Relaxed surfaces of MoScBC (Cmcm)

Miller indices refer to the conventional cell with roughly a = 3.2 Å, b = 17.7 Å, c = 3.2 Å. A slab's termination, or an adsorbate's site, needn't be the most stable one. Unless it was free, the lattice is the bulk crystal's, which may come from another functional.

A (010) slab (4 B, 4 C, 4 Mo and 4 Sc atoms), relaxed in PBEsol:
16
Lattice="3.1561 0 0 0 3.2346 0 0 0 30.271" pbc="T T F"
Sc 2.367 0 7.425
C 0.789 1.617 7.536
Mo 0.789 1.617 9.518
B 2.367 0 10.192
B 0.789 0 11.284
Mo 2.367 1.617 11.96
C 2.367 1.617 13.935
Sc 0.789 0 14.031
Sc 2.367 1.617 16.24
C 0.789 0 16.336
Mo 0.789 0 18.311
B 2.367 1.617 18.987
B 0.789 1.617 20.079
Mo 2.367 0 20.753
C 2.367 0 22.735
Sc 0.789 1.617 22.846

A (111) slab (10 B, 10 C, 10 Mo and 10 Sc atoms), relaxed in PBEsol:
40
Lattice="4.5193 0 0 -1.1575 8.8632 0 0 0 24.8399" pbc="T T F"
C 1.786 2.669 7.646
B 4.017 0.116 7.656
Mo 1.747 0.744 7.709
Sc 4.047 2.851 7.757
C -0.475 5.276 7.929
Sc 1.783 5.094 7.995
Mo -0.498 7.126 8.514
B 1.803 7.787 8.468
Mo 4.089 0.593 9.838
B 0.681 8.806 9.789
Sc 1.825 2.61 10.01
C 4.084 2.574 9.98
C 1.829 4.878 10.236
Sc -0.434 4.803 10.282
Mo 1.821 6.843 10.569
B -0.43 7.529 10.729
Mo 1.868 0.308 12.039
B 2.967 8.471 11.958
C 1.874 2.261 12.276
Sc 4.134 2.336 12.298
Sc 1.875 4.512 12.542
C -0.384 4.587 12.564
Mo -0.378 6.54 12.801
B 1.885 7.24 12.882
B 0.763 8.182 14.111
Mo 4.188 0.005 14.271
Sc 1.924 2.046 14.558
C 4.18 1.971 14.604
Sc -0.335 4.238 14.83
C 1.925 4.274 14.86
Mo 1.92 6.255 15.001
B -0.348 6.905 15.051
Mo 0.831 8.586 16.326
B 3.049 7.924 16.372
Sc 4.226 1.754 16.845
C 1.966 1.572 16.911
Sc 1.963 3.997 17.083
Mo -0.257 6.104 17.13
C -0.296 4.179 17.194
B 1.993 6.732 17.184

A (101) slab (20 B, 20 C, 20 Mo and 20 Sc atoms), relaxed in PBEsol:
80
Lattice="4.5193 0 0 0 17.5819 0 0 0 25.0653" pbc="T T F"
C 2.845 3.081 7.359
C 0.585 5.71 7.359
Sc 0.584 3.265 7.455
Sc 2.843 5.526 7.455
Mo 2.881 1.173 7.648
Mo 0.622 7.618 7.648
B 0.612 0.548 7.669
B 2.872 8.243 7.669
C 1.684 11.886 8.377
C 3.943 14.487 8.377
Sc 3.944 12.064 8.454
Sc 1.684 14.309 8.454
B 3.927 9.328 8.619
B 1.668 17.045 8.619
Mo 1.707 9.984 8.74
Mo 3.967 16.389 8.74
C 0.549 3.253 9.694
Sc 2.807 3.287 9.72
Sc 0.547 5.504 9.72
C 2.809 5.538 9.694
B 2.789 0.624 9.808
Mo 0.542 1.275 9.783
Mo 2.802 7.516 9.783
B 0.53 8.167 9.808
C 3.898 12.016 10.71
C 1.638 14.357 10.71
Mo 3.907 10.021 10.812
Sc 1.642 12.086 10.762
Sc 3.902 14.287 10.762
Mo 1.647 16.352 10.812
B 1.64 9.323 10.893
B 3.9 17.05 10.893
B 0.505 0.555 12.001
Mo 2.761 1.258 12
C 2.755 3.225 12.014
Sc 0.497 3.302 12.025
Sc 2.756 5.489 12.025
C 0.496 5.566 12.014
Mo 0.501 7.533 12
B 2.765 8.236 12.001
Sc 3.856 12.093 13.04
Sc 1.597 14.28 13.04
B 3.847 9.346 13.064
Mo 1.592 10.049 13.065
C 1.598 12.016 13.051
C 3.857 14.357 13.051
Mo 3.852 16.324 13.065
B 1.588 17.027 13.064
B 2.713 0.532 14.172
B 0.453 8.259 14.172
Mo 0.446 1.23 14.253
Sc 2.711 3.295 14.304
Sc 0.451 5.496 14.304
Mo 2.706 7.561 14.253
C 0.455 3.225 14.356
C 2.715 5.566 14.356
B 1.564 9.415 15.258
Mo 3.811 10.066 15.283
Sc 1.546 12.078 15.345
Sc 3.806 14.295 15.345
Mo 1.551 16.306 15.283
B 3.823 16.958 15.258
C 3.804 12.044 15.372
C 1.544 14.329 15.372
Mo 2.646 1.193 16.325
Mo 0.386 7.598 16.325
B 0.426 0.537 16.446
B 2.685 8.254 16.446
Sc 0.409 3.273 16.611
Sc 2.668 5.518 16.611
C 2.669 3.095 16.688
C 0.41 5.696 16.688
B 3.741 9.339 17.396
Mo 1.472 9.964 17.417
Mo 3.731 16.409 17.417
B 1.481 17.034 17.396
Sc 3.769 12.056 17.61
Sc 1.51 14.317 17.61
C 1.508 11.872 17.706
C 3.768 14.501 17.706

A (131) slab (10 B, 10 C, 10 Mo and 10 Sc atoms), relaxed in PBEsol:
40
Lattice="4.5193 0 0 1.0466 9.4214 0 0 0 24.6438" pbc="T T F"
C 1.757 5.338 7.349
Sc 4.001 5.166 7.414
B 5.052 8.868 8.004
Mo 2.807 9.416 8.189
Mo 1.705 6.877 8.402
B 4.017 7.504 8.53
C 1.788 1.848 8.604
Sc 4.053 1.977 8.736
Sc 1.783 4.085 9.414
C 4.044 4.146 9.359
B 2.914 8.153 10.035
Mo 5.144 8.762 10.245
Mo 4.031 6.052 10.282
B 1.784 6.666 10.622
Sc 1.831 1.236 10.882
C 4.087 1.202 10.86
Sc 4.078 3.321 11.572
C 1.821 3.38 11.616
B 5.173 7.278 12.031
Mo 1.817 5.207 12.348
Mo 2.924 7.948 12.296
B 4.087 5.878 12.613
C 1.873 0.354 13.027
Sc 4.136 0.413 13.072
Sc 1.864 2.499 13.762
C 4.126 2.533 13.783
B 2.957 6.489 14.022
Mo 4.116 4.393 14.399
Mo 5.229 7.104 14.362
B 1.827 5.003 14.608
Sc 2.958 9.071 15.229
C 5.216 9.01 15.285
Sc 4.16 1.758 15.908
C 1.906 1.886 16.04
B 0.724 5.652 16.114
Mo 3.036 6.279 16.242
Mo 1.934 3.74 16.454
B 4.208 4.288 16.64
Sc 5.26 7.99 17.23
C 2.984 7.818 17.295
